Relaxed point defects in Y3GaS6 (Cmc21)

Each is one defect in a periodic cell, named by the atoms that it adds and removes. Nearby atoms may have rearranged, and its site needn't be the most stable one. Unless it was free, the lattice is the bulk crystal's, which may come from another functional.

One S vacancy (Ga6S35Y18, charge +2), loosely relaxed in r2SCAN:
59
Lattice="-5.3474 6.6438 -6.4511 -5.3474 -6.6438 -6.4511 -10.6948 0 6.4511" pbc="T T T"
S -10.516 0.5 -12.077
Y -8.865 1.457 -9.949
S -10.707 -0.529 -8.856
S -8.929 -3.549 -8.677
S -14.271 -0.322 -8.687
S -7.159 3.11 -8.614
Y -15.854 1.491 -7.426
Y -8.688 -1.364 -6.943
Y -12.694 -1.336 -6.793
Y -7.374 5.301 -6.795
Ga -10.756 2.68 -6.508
S -10.647 -2.845 -5.633
S -7.138 0.338 -5.578
S -10.755 0.547 -5.645
S -5.43 3.696 -5.583
S -7.05 -3.128 -5.473
S -14.194 -3.217 -5.421
S -14.524 0.32 -5.41
S -12.517 3.54 -5.367
S -8.98 3.553 -5.384
Y -5.358 -1.293 -4.142
Y -15.813 -1.576 -3.954
Y -10.709 5.309 -4.017
Y -7.317 -5.307 -3.617
Y -12.673 1.284 -3.624
Y -8.715 1.337 -3.603
Ga -10.666 -2.602 -3.388
Ga -16.112 3.952 -3.359
Ga -5.367 3.985 -3.332
S -17.792 -0.322 -2.615
S -10.669 -0.514 -2.408
S -10.729 2.879 -2.358
S -16.011 -3.836 -2.331
S -5.396 -3.715 -2.319
S -8.854 -3.454 -2.265
S -3.611 -0.381 -2.255
S -14.332 3.033 -2.254
S -12.399 -3.503 -2.223
S -14.249 -0.407 -2.193
S -7.069 -0.345 -2.247
S -7.127 3.123 -2.179
S -12.398 6.382 -1.852
Y -16.096 1.26 -0.965
Y -5.345 1.328 -0.882
Y -14.218 5.058 -0.492
Y -12.617 -1.295 -0.323
Y -8.692 -1.281 -0.343
Ga -15.959 -4.025 -0.075
Ga -10.698 2.685 -0.103
S -10.694 -2.911 0.845
S -10.71 0.569 0.844
S -14.333 0.407 0.956
S -3.613 0.372 0.993
S -12.407 3.701 1.047
S -14.186 -3.15 1.064
S -7.047 0.34 1.089
Y -12.698 1.319 2.848
Y -8.66 1.283 2.961
S -10.709 -0.59 4.023

One Y vacancy (Ga6S36Y17, charge -3), relaxed in r2SCAN:
59
Lattice="-5.3474 6.6438 -6.4511 -5.3474 -6.6438 -6.4511 -10.6948 0 6.4511" pbc="T T T"
S -10.752 -0.592 -8.766
S -14.308 -0.385 -8.705
S -8.948 -3.566 -8.626
S -7.118 3.099 -8.576
Y -16.111 1.267 -7.303
Y -8.683 -1.25 -6.876
Y -12.643 -1.312 -6.828
Y -7.281 5.286 -6.836
Ga -10.687 2.708 -6.609
S -5.451 -6.142 -5.744
S -10.681 -2.858 -5.591
S -10.688 0.598 -5.614
S -14.258 0.418 -5.501
S -5.336 3.773 -5.528
S -14.278 -3.088 -5.419
S -7.142 -3.106 -5.416
S -17.76 0.386 -5.428
S -7.074 0.424 -5.439
S -12.448 3.579 -5.391
S -8.943 3.571 -5.383
Y -5.32 -1.379 -4.158
Y -16.074 -1.27 -4.14
Y -10.691 5.37 -4.136
Y -7.178 -5.326 -3.578
Y -8.724 1.309 -3.578
Y -12.665 1.367 -3.587
Ga -10.672 -2.694 -3.337
Ga -16.099 3.936 -3.279
Ga -5.382 3.998 -3.286
S -16.047 -3.793 -2.403
S -5.358 -3.733 -2.356
S -10.675 -0.559 -2.418
S -14.233 -0.364 -2.298
S -7.09 -0.419 -2.255
S -3.611 -0.401 -2.252
S -10.686 2.891 -2.347
S -12.472 6.234 -2.269
S -12.457 -3.56 -2.213
S -8.94 -3.584 -2.178
S -7.137 3.046 -2.158
S -14.264 3.115 -2.164
S -17.606 -0.545 -2.138
Y -16.083 1.3 -0.956
Y -5.337 1.291 -0.912
Y -8.73 -1.36 -0.365
Y -12.718 -1.347 -0.356
Y -14.052 5.406 -0.243
Ga -16.072 -4.006 -0.121
Ga -10.702 2.675 -0.094
S -10.692 0.545 0.79
S -14.329 -3.05 0.914
S -10.709 -2.876 0.882
S -14.307 0.419 0.97
S -7.104 0.406 0.95
S -3.617 0.404 0.99
S -12.465 3.526 1.052
Y -12.677 1.314 2.876
Y -8.737 1.311 2.867
S -10.672 -0.539 3.98

One Y vacancy (Ga6S36Y17, charge -2, atomic moments summing to 0.7 μB), loosely relaxed in r2SCAN:
59
Lattice="-5.3474 6.6438 -6.4511 -5.3474 -6.6438 -6.4511 -10.6948 0 6.4511" pbc="T T T"
S -10.761 -0.604 -8.786
S -14.309 -0.344 -8.679
S -8.946 -3.56 -8.635
S -7.118 3.124 -8.586
Y -16.047 1.347 -7.263
Y -8.734 -1.277 -6.932
Y -12.65 -1.324 -6.838
Y -7.311 5.298 -6.831
Ga -10.698 2.706 -6.611
S -5.441 -6.155 -5.739
S -10.672 -2.857 -5.598
S -10.69 0.582 -5.64
S -7.14 -3.109 -5.451
S -7.071 0.339 -5.543
S -14.261 0.389 -5.469
S -5.367 3.745 -5.534
S -14.248 -3.133 -5.431
S -12.452 3.564 -5.377
S -8.95 3.561 -5.381
S -17.779 0.346 -5.346
Y -5.315 -1.397 -4.154
Y -15.994 -1.347 -4.147
Y -10.687 5.354 -4.085
Y -7.185 -5.314 -3.588
Y -8.71 1.296 -3.631
Y -12.657 1.35 -3.574
Ga -10.673 -2.667 -3.341
Ga -16.094 3.951 -3.283
Ga -5.395 3.978 -3.288
S -16.053 -3.771 -2.39
S -5.359 -3.734 -2.359
S -10.681 -0.541 -2.421
S -17.723 -0.361 -2.387
S -10.67 2.878 -2.358
S -14.279 -0.362 -2.258
S -7.088 -0.396 -2.265
S -3.618 -0.388 -2.251
S -8.934 -3.554 -2.181
S -12.448 -3.537 -2.207
S -7.146 3.038 -2.165
S -14.247 3.138 -2.172
S -12.442 6.286 -2.131
Y -16.06 1.369 -0.96
Y -5.342 1.287 -0.89
Y -8.717 -1.347 -0.36
Y -12.72 -1.339 -0.34
Y -14.108 5.351 -0.234
Ga -16.05 -4.016 -0.105
Ga -10.69 2.652 -0.105
S -10.687 0.535 0.803
S -14.306 -3.07 0.933
S -10.701 -2.879 0.881
S -14.315 0.428 0.977
S -7.096 0.372 1.007
S -3.632 0.388 1.008
S -12.448 3.515 1.043
Y -12.674 1.308 2.873
Y -8.724 1.314 2.901
S -10.661 -0.534 3.993

One Ga vacancy (Ga5S36Y18, charge -2, atomic moments summing to 0.7 μB), relaxed in r2SCAN:
59
Lattice="-5.3474 6.6438 -6.4511 -5.3474 -6.6438 -6.4511 -10.6948 0 6.4511" pbc="T T T"
S -10.711 0.527 -12.12
Y -8.789 1.412 -10.041
S -10.7 -0.533 -8.842
S -14.29 -0.383 -8.703
S -8.939 -3.556 -8.638
Y -16.05 1.291 -7.384
Y -12.672 -1.259 -6.785
Y -8.732 -1.26 -6.81
Y -7.408 5.211 -6.716
S -5.311 3.759 -5.56
S -7.156 -3.105 -5.53
S -10.691 -2.818 -5.549
S -17.795 0.411 -5.483
S -14.344 0.424 -5.476
S -7.066 0.376 -5.467
S -10.722 0.487 -5.493
S -14.264 -3.07 -5.386
S -12.478 3.56 -5.304
S -8.872 3.557 -5.284
Y -10.659 5.254 -4.183
Y -5.355 -1.451 -4.107
Y -16.061 -1.285 -4.135
Y -7.275 -5.255 -3.579
Y -12.658 1.42 -3.635
Y -8.718 1.406 -3.62
Ga -10.679 -2.629 -3.289
Ga -16.028 3.981 -3.324
Ga -5.37 3.981 -3.305
S -5.359 -3.739 -2.574
S -16.045 -3.771 -2.4
S -10.679 -0.547 -2.333
S -17.805 -0.372 -2.271
S -14.302 -0.372 -2.276
S -7.102 -0.393 -2.267
S -3.585 -0.431 -2.256
S -10.689 2.882 -2.309
S -12.426 6.221 -2.258
S -12.456 -3.553 -2.198
S -8.93 -3.555 -2.171
S -17.796 3.097 -2.187
S -14.3 3.096 -2.13
S -7.087 3.095 -2.104
Y -5.333 1.258 -0.952
Y -16.054 1.291 -0.902
Y -12.657 -1.299 -0.384
Y -14.08 5.335 -0.352
Y -8.628 -1.416 -0.296
Ga -16.062 -3.999 -0.147
Ga -10.677 2.671 -0.068
S -14.264 -3.11 0.914
S -10.728 -2.873 0.871
S -10.676 0.557 0.854
S -14.301 0.367 0.978
S -7.055 0.411 0.98
S -3.623 0.416 0.978
S -12.457 3.554 1.047
Y -12.679 1.303 2.876
Y -8.708 1.301 2.873
S -10.682 -0.544 4.039

One interstitial S atom (Ga6S37Y18, charge -2), loosely relaxed in r2SCAN:
61
Lattice="-5.3474 6.6438 -6.4511 -5.3474 -6.6438 -6.4511 -10.6948 0 6.4511" pbc="T T T"
Y -8.769 1.347 -10.018
S -10.854 -0.574 -8.95
S -9.031 -3.532 -8.726
S -14.376 -0.365 -8.733
Y -16.105 1.343 -7.42
S -8.633 1.383 -7.428
Y -8.764 -1.197 -6.884
Y -12.701 -1.266 -6.838
Y -7.373 5.31 -6.826
Ga -10.468 2.565 -6.639
S -5.4 -6.107 -5.703
S -5.414 3.744 -5.654
S -10.726 -2.853 -5.647
S -14.299 -3.082 -5.488
S -7.158 -3.113 -5.532
S -17.82 0.414 -5.54
S -14.351 0.47 -5.548
S -10.866 0.507 -5.472
S -12.374 3.548 -5.529
S -6.962 0.243 -5.285
S -8.932 3.671 -5.224
Y -16.024 -1.289 -4.244
Y -10.764 5.375 -4.171
Y -5.305 -1.422 -4.129
Y -7.378 -5.287 -3.647
Y -8.754 1.279 -3.585
Y -12.743 1.371 -3.599
Ga -15.951 4.093 -3.461
Ga -10.742 -2.634 -3.393
Ga -5.485 3.955 -3.392
S -5.54 -3.675 -2.499
S -17.75 3.265 -2.477
S -16.093 -3.75 -2.447
S -17.743 -0.608 -2.413
S -10.726 -0.549 -2.385
S -10.741 2.881 -2.392
S -12.516 -3.513 -2.257
S -8.995 -3.538 -2.261
S -14.364 -0.35 -2.303
S -3.612 -0.365 -2.279
S -12.497 6.265 -2.294
S -7.085 -0.419 -2.227
S -14.338 3.12 -2.19
S -7.196 3.071 -2.18
Y -16.381 1.317 -0.973
Y -5.387 1.327 -0.956
Y -12.726 -1.282 -0.419
Y -8.696 -1.344 -0.371
Y -14.118 5.342 -0.39
Ga -16.096 -3.979 -0.193
Ga -10.742 2.684 -0.154
S -10.696 -2.835 0.746
S -10.732 0.577 0.783
S -14.294 -3.129 0.913
S -14.355 0.417 0.894
S -7.133 0.449 0.95
S -3.67 0.414 0.919
S -12.495 3.575 0.981
Y -12.74 1.355 2.788
Y -8.773 1.356 2.835
S -10.672 -0.46 3.981

One interstitial S atom (Ga6S37Y18, charge -1, atomic moments summing to 0.7 μB), relaxed in r2SCAN:
61
Lattice="-5.3474 6.6438 -6.4511 -5.3474 -6.6438 -6.4511 -10.6948 0 6.4511" pbc="T T T"
Y -8.702 1.313 -10.005
S -10.826 -0.592 -8.949
S -9.023 -3.552 -8.731
S -14.36 -0.357 -8.747
Y -16.092 1.344 -7.417
S -8.698 1.354 -7.366
Y -8.813 -1.28 -6.923
Y -12.722 -1.278 -6.832
Y -7.369 5.31 -6.833
Ga -10.569 2.593 -6.545
S -5.389 -6.097 -5.689
S -5.413 3.741 -5.662
S -10.742 -2.869 -5.644
S -14.309 -3.095 -5.487
S -7.138 -3.078 -5.502
S -17.806 0.4 -5.535
S -14.365 0.456 -5.538
S -10.905 0.505 -5.454
S -12.426 3.567 -5.494
S -7.113 0.378 -5.44
S -8.963 3.68 -5.23
Y -5.323 -1.385 -4.176
Y -16.031 -1.306 -4.24
Y -10.771 5.409 -4.179
Y -7.355 -5.295 -3.646
Y -8.812 1.333 -3.565
Y -12.754 1.367 -3.596
Ga -15.96 4.093 -3.459
Ga -10.727 -2.634 -3.391
Ga -5.481 3.939 -3.401
S -16.084 -3.757 -2.431
S -5.448 -3.719 -2.437
S -17.694 -0.585 -2.356
S -10.717 -0.549 -2.377
S -10.767 2.908 -2.383
S -17.725 3.224 -2.437
S -12.501 -3.514 -2.254
S -8.967 -3.534 -2.265
S -14.337 -0.368 -2.303
S -7.094 -0.398 -2.337
S -3.619 -0.4 -2.3
S -12.496 6.283 -2.299
S -14.309 3.142 -2.206
S -7.195 3.075 -2.178
Y -16.187 1.328 -1.021
Y -5.382 1.314 -0.976
Y -12.713 -1.302 -0.409
Y -8.703 -1.34 -0.421
Y -14.113 5.349 -0.386
Ga -16.077 -3.973 -0.175
Ga -10.761 2.681 -0.147
S -10.681 -2.834 0.751
S -10.749 0.571 0.782
S -14.384 0.408 0.907
S -7.145 0.44 0.899
S -3.651 0.433 0.904
S -14.284 -3.125 0.954
S -12.513 3.562 0.997
Y -12.723 1.341 2.802
Y -8.765 1.356 2.82
S -10.678 -0.467 3.986

One interstitial Y atom (Ga6S36Y19, charge +3), loosely relaxed in r2SCAN:
61
Lattice="-5.3474 6.6438 -6.4511 -5.3474 -6.6438 -6.4511 -10.6948 0 6.4511" pbc="T T T"
S -10.703 0.494 -12.071
Y -8.686 1.307 -10.045
S -9.015 -3.528 -8.742
S -14.295 -0.418 -8.673
S -10.701 -0.354 -8.71
Y -16.032 1.31 -7.346
Y -7.366 5.305 -6.881
Y -8.724 -1.321 -6.791
Y -12.735 -1.293 -6.726
Ga -10.715 2.665 -6.502
S -10.698 -2.845 -5.571
S -10.708 0.538 -5.594
S -7.152 -3.187 -5.484
S -17.761 0.379 -5.465
S -7.076 0.401 -5.492
S -5.377 3.801 -5.485
S -14.26 -3.137 -5.413
S -14.329 0.407 -5.445
S -12.483 3.527 -5.401
S -8.921 3.513 -5.416
Y -16.037 -1.353 -4.163
Y -5.361 -1.728 -4.083
Y -10.705 5.263 -4.072
Y -5.348 1.518 -3.83
Y -12.719 1.331 -3.55
Y -8.897 1.335 -3.584
Y -7.347 -5.334 -3.545
Ga -16.028 3.971 -3.355
Ga -10.686 -2.668 -3.305
Ga -5.38 4.352 -3.269
S -16.024 -3.764 -2.359
S -10.683 -0.552 -2.385
S -5.34 -3.783 -2.329
S -17.818 -0.485 -2.273
S -14.295 -0.466 -2.261
S -6.988 -0.224 -2.299
S -3.694 -0.223 -2.301
S -10.729 2.892 -2.343
S -7.059 3.111 -2.279
S -12.44 -3.553 -2.183
S -8.895 -3.524 -2.202
S -17.814 3.094 -2.212
S -14.306 3.078 -2.156
S -12.424 6.235 -2.219
Y -16.057 1.216 -1.099
Y -5.349 1.398 -0.541
Y -12.63 -1.368 -0.383
Y -8.694 -1.348 -0.391
Y -14.034 5.315 -0.344
Ga -16.032 -4.064 -0.132
Ga -10.69 2.651 -0.096
S -10.684 0.523 0.807
S -10.667 -2.883 0.85
S -14.247 -3.172 0.994
S -7.117 0.317 1.029
S -3.583 0.296 1.029
S -14.342 0.38 0.954
S -12.465 3.503 1.044
Y -12.487 1.309 2.828
Y -8.691 1.31 2.919
S -10.703 -0.568 4.059

One interstitial Y atom (Ga6S36Y19, charge +2, atomic moments summing to 0.7 μB), loosely relaxed in r2SCAN:
61
Lattice="-5.3474 6.6438 -6.4511 -5.3474 -6.6438 -6.4511 -10.6948 0 6.4511" pbc="T T T"
S -10.704 0.494 -12.074
Y -8.699 1.318 -10.045
S -8.985 -3.54 -8.705
S -14.298 -0.409 -8.67
S -10.698 -0.39 -8.741
Y -16.037 1.31 -7.345
Y -7.363 5.31 -6.873
Y -8.711 -1.331 -6.792
Y -12.721 -1.303 -6.743
Ga -10.712 2.664 -6.526
S -10.698 -2.852 -5.567
S -10.714 0.538 -5.6
S -7.155 -3.189 -5.483
S -17.768 0.379 -5.466
S -14.326 0.402 -5.451
S -7.095 0.394 -5.498
S -5.38 3.792 -5.521
S -14.261 -3.132 -5.408
S -12.48 3.529 -5.41
S -8.928 3.516 -5.417
Y -16.04 -1.347 -4.157
Y -5.36 -1.628 -4.121
Y -10.703 5.261 -4.072
Y -5.351 1.497 -3.808
Y -7.334 -5.323 -3.551
Y -12.713 1.326 -3.557
Y -8.881 1.329 -3.582
Ga -16.033 3.969 -3.356
Ga -10.688 -2.668 -3.303
Ga -5.369 4.284 -3.277
S -16.019 -3.764 -2.363
S -10.69 -0.552 -2.385
S -5.341 -3.768 -2.345
S -17.81 -0.468 -2.275
S -14.298 -0.461 -2.263
S -7.011 -0.227 -2.283
S -3.679 -0.232 -2.289
S -10.732 2.888 -2.341
S -12.443 -3.556 -2.183
S -8.901 -3.528 -2.195
S -17.814 3.094 -2.212
S -14.303 3.077 -2.168
S -7.078 3.107 -2.243
S -12.428 6.228 -2.211
Y -16.054 1.23 -1.065
Y -5.344 1.387 -0.568
Y -12.648 -1.363 -0.368
Y -8.69 -1.331 -0.392
Y -14.05 5.308 -0.335
Ga -16.036 -4.053 -0.127
Ga -10.69 2.652 -0.092
S -10.668 -2.879 0.848
S -10.676 0.526 0.813
S -14.309 0.391 0.941
S -14.245 -3.173 0.987
S -7.105 0.319 1.045
S -3.589 0.296 1.043
S -12.463 3.512 1.048
Y -12.508 1.309 2.842
Y -8.698 1.306 2.921
S -10.702 -0.569 4.057

One interstitial Ga atom (Ga7S36Y18, charge +3), loosely relaxed in r2SCAN:
61
Lattice="-5.3474 6.6438 -6.4511 -5.3474 -6.6438 -6.4511 -10.6948 0 6.4511" pbc="T T T"
Y -8.735 1.253 -10.037
S -10.721 -0.52 -8.836
S -8.958 -3.538 -8.66
S -14.304 -0.385 -8.717
S -7.102 3.023 -8.482
Y -16.023 1.305 -7.35
Y -8.777 -1.382 -6.859
Y -12.721 -1.328 -6.785
Ga -10.81 2.624 -6.608
Ga -7.195 2.597 -6.215
S -5.35 -6.043 -5.609
S -10.721 -2.874 -5.589
S -10.648 0.559 -5.624
S -17.785 0.388 -5.479
S -14.308 0.408 -5.472
S -7.083 0.506 -5.522
S -8.993 3.638 -5.473
S -5.421 3.839 -5.528
S -14.303 -3.121 -5.444
S -7.082 -2.991 -5.411
S -12.43 3.567 -5.38
Y -16.06 -1.372 -4.214
Y -5.243 -1.373 -4.072
Y -10.763 5.436 -4.085
Y -12.615 1.288 -3.618
Y -7.353 -5.26 -3.55
Y -8.797 1.253 -3.444
Ga -10.682 -2.677 -3.332
Ga -15.929 3.992 -3.266
Ga -5.417 4 -3.217
S -16.06 -3.767 -2.354
S -5.312 -3.762 -2.373
S -14.147 -0.61 -2.387
S -10.678 -0.556 -2.377
S -10.708 2.896 -2.379
S -17.754 -0.465 -2.27
S -7.079 -0.434 -2.295
S -3.579 -0.325 -2.262
S -12.463 6.271 -2.254
S -12.424 -3.565 -2.167
S -14.231 3.019 -2.153
S -7.189 3.094 -2.179
S -8.923 -3.528 -2.149
Y -15.747 0.995 -1.15
Y -5.393 1.336 -0.921
Y -1.95 -0.977 -0.357
Y -14.033 5.355 -0.383
Y -12.611 -1.401 -0.318
Y -8.712 -1.34 -0.339
Ga -16.023 -3.915 -0.099
Ga -10.718 2.635 -0.131
S -10.712 0.532 0.828
S -14.308 0.322 0.932
S -10.675 -2.921 0.964
S -7.112 0.414 0.951
S -3.658 0.51 1
S -12.507 3.528 0.991
S -14.226 -3.143 1.092
Y -12.664 1.377 2.8
Y -8.717 1.373 2.859
S -10.683 -0.553 4.075

One interstitial Ga atom (Ga7S36Y18, charge +1), relaxed in r2SCAN:
61
Lattice="-5.3474 6.6438 -6.4511 -5.3474 -6.6438 -6.4511 -10.6948 0 6.4511" pbc="T T T"
S -10.689 0.571 -12.058
Y -8.713 1.28 -9.942
S -10.694 -0.556 -8.858
S -14.288 -0.377 -8.691
S -8.917 -3.534 -8.647
Y -16.027 1.328 -7.325
Ga -8.416 1.68 -7.045
Y -8.716 -1.323 -6.883
Y -12.659 -1.316 -6.79
Y -7.25 5.391 -6.809
Ga -10.966 2.729 -6.565
S -10.66 -2.848 -5.583
S -10.751 0.609 -5.602
S -5.341 3.767 -5.594
S -14.272 0.42 -5.461
S -8.959 3.504 -5.533
S -14.237 -3.102 -5.412
S -7.087 -3.042 -5.427
S -17.761 0.401 -5.433
S -7.038 0.519 -5.444
S -12.542 3.623 -5.289
Y -15.991 -1.318 -4.154
Y -5.294 -1.334 -4.105
Y -10.71 5.387 -4.085
Y -7.335 -5.286 -3.588
Y -12.639 1.315 -3.544
Y -8.726 1.326 -3.473
Ga -10.661 -2.656 -3.327
Ga -15.929 4.02 -3.324
Ga -5.342 3.975 -3.344
S -5.409 -3.712 -2.36
S -10.659 -0.531 -2.39
S -10.669 2.916 -2.355
S -16.008 -3.756 -2.341
S -14.213 -0.43 -2.256
S -7.061 -0.4 -2.258
S -12.423 -3.528 -2.17
S -8.915 -3.531 -2.155
S -17.62 -0.445 -2.216
S -3.565 -0.384 -2.241
S -17.725 3.105 -2.166
S -14.196 3.126 -2.165
S -7.102 3.108 -2.183
S -12.419 6.272 -2.223
Y -15.833 1.293 -0.938
Y -5.322 1.323 -0.908
Y -12.64 -1.352 -0.315
Y -8.726 -1.279 -0.344
Y -14.036 5.352 -0.302
Ga -16.007 -3.951 -0.083
Ga -10.661 2.677 -0.099
S -10.667 0.559 0.833
S -10.667 -2.876 0.895
S -14.269 0.373 1.004
S -7.061 0.424 0.975
S -3.599 0.37 0.982
S -12.431 3.545 1.041
S -14.243 -3.113 1.098
Y -12.628 1.352 2.885
Y -8.681 1.361 2.89
S -10.65 -0.527 4.065

One interstitial Ga atom (Ga7S36Y18, charge +2, atomic moments summing to 0.7 μB), loosely relaxed in r2SCAN:
61
Lattice="-5.3474 6.6438 -6.4511 -5.3474 -6.6438 -6.4511 -10.6948 0 6.4511" pbc="T T T"
S -10.682 0.571 -12.066
Y -8.727 1.274 -10.034
S -10.685 -0.556 -8.867
S -8.916 -3.54 -8.652
S -14.298 -0.385 -8.69
Y -16.017 1.322 -7.332
Ga -8.243 1.823 -6.966
Y -8.729 -1.395 -6.856
Y -12.67 -1.329 -6.799
Y -7.246 5.433 -6.793
Ga -10.948 2.714 -6.561
S -10.68 -2.867 -5.577
S -10.696 0.6 -5.642
S -5.345 3.76 -5.601
S -14.271 0.408 -5.458
S -7.084 0.54 -5.466
S -8.946 3.524 -5.531
S -14.26 -3.09 -5.407
S -7.075 -3.043 -5.402
S -17.748 0.389 -5.44
S -12.531 3.607 -5.307
Y -5.252 -1.371 -4.077
Y -16.009 -1.316 -4.135
Y -10.738 5.402 -4.077
Y -7.342 -5.306 -3.578
Y -12.636 1.301 -3.555
Y -8.743 1.335 -3.446
Ga -10.66 -2.664 -3.323
Ga -15.905 4.024 -3.336
Ga -5.345 3.971 -3.345
S -10.665 -0.533 -2.396
S -10.691 2.922 -2.356
S -16.022 -3.745 -2.342
S -5.359 -3.744 -2.343
S -14.227 -0.432 -2.253
S -7.056 -0.405 -2.29
S -12.419 -3.526 -2.164
S -8.903 -3.53 -2.152
S -17.691 -0.363 -2.182
S -3.562 -0.381 -2.228
S -14.196 3.122 -2.175
S -7.106 3.107 -2.182
S -12.432 6.29 -2.233
S -17.771 3.103 -2.142
Y -15.791 1.3 -0.929
Y -5.33 1.322 -0.913
Y -8.723 -1.286 -0.357
Y -12.634 -1.35 -0.322
Y -14.028 5.341 -0.314
Ga -16.014 -3.948 -0.092
Ga -10.679 2.679 -0.095
S -10.68 0.556 0.826
S -10.674 -2.885 0.9
S -14.285 0.349 1.018
S -7.076 0.423 0.958
S -3.615 0.383 0.99
S -14.233 -3.132 1.083
S -12.448 3.541 1.052
Y -12.629 1.348 2.878
Y -8.685 1.376 2.878
S -10.662 -0.544 4.064

S in place of one Y atom (Ga6S37Y17, charge +1), loosely relaxed in r2SCAN:
60
Lattice="-5.3474 6.6438 -6.4511 -5.3474 -6.6438 -6.4511 -10.6948 0 6.4511" pbc="T T T"
S -8.88 1.91 -8.871
S -10.815 -0.592 -8.849
S -8.956 -3.54 -8.699
S -14.311 -0.33 -8.706
S -7.211 3.134 -8.513
Y -15.931 1.397 -7.327
Y -8.814 -1.318 -7.016
Y -12.685 -1.372 -6.874
Y -7.382 5.427 -6.763
Ga -10.736 2.731 -6.401
S -7.113 0.341 -5.763
S -5.441 -6.123 -5.717
S -10.729 0.57 -5.657
S -10.656 -2.838 -5.639
S -5.443 3.715 -5.594
S -14.187 -3.253 -5.489
S -7.139 -3.08 -5.452
S -14.309 0.31 -5.476
S -12.535 3.556 -5.327
S -8.956 3.604 -5.324
S -17.892 0.221 -4.816
Y -5.326 -1.242 -4.307
Y -15.84 -1.536 -4.162
Y -10.744 5.34 -4
Y -7.255 -5.336 -3.671
Y -8.709 1.28 -3.683
Y -12.678 1.298 -3.584
Ga -10.618 -2.651 -3.377
Ga -16.093 3.983 -3.424
Ga -5.428 3.963 -3.344
S -17.743 -0.258 -2.771
S -16.029 -3.794 -2.374
S -10.655 -0.542 -2.441
S -10.703 2.835 -2.376
S -14.286 -0.415 -2.253
S -7.065 -0.411 -2.336
S -3.639 -0.376 -2.287
S -5.269 -3.593 -2.247
S -12.376 -3.545 -2.248
S -8.842 -3.535 -2.201
S -7.162 3.026 -2.207
S -14.352 3.135 -2.225
S -12.458 6.327 -1.904
Y -15.959 1.323 -0.979
Y -5.373 1.299 -0.914
Y -12.692 -1.343 -0.361
Y -8.709 -1.307 -0.393
Ga -16.04 -3.982 -0.088
Ga -10.675 2.568 -0.132
Y -14.17 5.29 -0.142
S -10.71 -2.925 0.809
S -10.676 0.472 0.833
S -14.284 0.492 0.929
S -14.303 -3.022 0.961
S -7.09 0.329 1.044
S -3.694 0.423 1.02
S -12.408 3.49 1.005
Y -12.652 1.315 2.872
Y -8.693 1.287 2.945
S -10.753 -0.619 4.04

S in place of one Y atom (Ga6S37Y17, charge +3), loosely relaxed in r2SCAN:
60
Lattice="-5.3474 6.6438 -6.4511 -5.3474 -6.6438 -6.4511 -10.6948 0 6.4511" pbc="T T T"
S -14.332 -0.178 -9.115
S -10.751 -0.589 -8.824
S -9.011 -3.529 -8.629
Y -12.599 -1.428 -6.926
Y -8.801 -1.309 -6.845
Ga -10.709 2.708 -6.556
Y -7.378 5.4 -6.53
S -14.326 0.248 -5.758
S -5.417 -6.118 -5.735
S -10.713 0.55 -5.671
S -10.7 -2.885 -5.61
S -7.095 0.339 -5.57
S -5.454 3.677 -5.609
S -14.235 -3.214 -5.485
S -12.587 3.438 -5.453
S -7.085 -3.08 -5.446
S -17.81 0.572 -5.406
S -9.031 3.599 -5.292
S -8.958 -6.325 -4.723
Y -15.901 -1.429 -4.255
Y -5.313 -1.33 -4.047
Y -11.024 5.067 -3.943
Y -12.702 1.257 -3.682
Y -8.764 1.286 -3.655
S -18.614 1.199 -3.58
Y -6.848 -5.052 -3.535
Ga -15.907 3.928 -3.469
Ga -10.667 -2.61 -3.353
Ga -5.412 3.981 -3.337
S -17.766 2.829 -2.539
S -16.053 -3.747 -2.378
S -10.718 -0.514 -2.43
S -17.8 -0.369 -2.445
S -5.126 -3.588 -2.271
S -12.466 -3.48 -2.263
S -8.851 -3.449 -2.258
S -14.357 -0.373 -2.298
S -7.098 -0.305 -2.253
S -10.77 2.796 -2.33
S -14.243 3.098 -2.197
S -7.219 3.103 -2.239
S -3.648 -0.257 -1.88
S -12.425 6.335 -1.931
Y -10.643 -5.066 -0.983
Y -5.539 1.42 -0.854
Y -15.954 1.293 -0.836
Y -12.718 -1.304 -0.353
Y -8.726 -1.277 -0.396
Y -14.238 5.271 -0.293
Ga -15.983 -3.955 -0.109
Ga -10.763 2.6 -0.067
S -10.68 -2.866 0.759
S -10.736 0.517 0.893
S -14.261 -3.061 1.021
S -7.071 0.289 1.108
S -14.308 0.395 1.087
S -12.483 3.589 1.06
Y -8.738 1.319 2.926
Y -12.705 1.321 2.992
S -10.823 -0.729 4.074
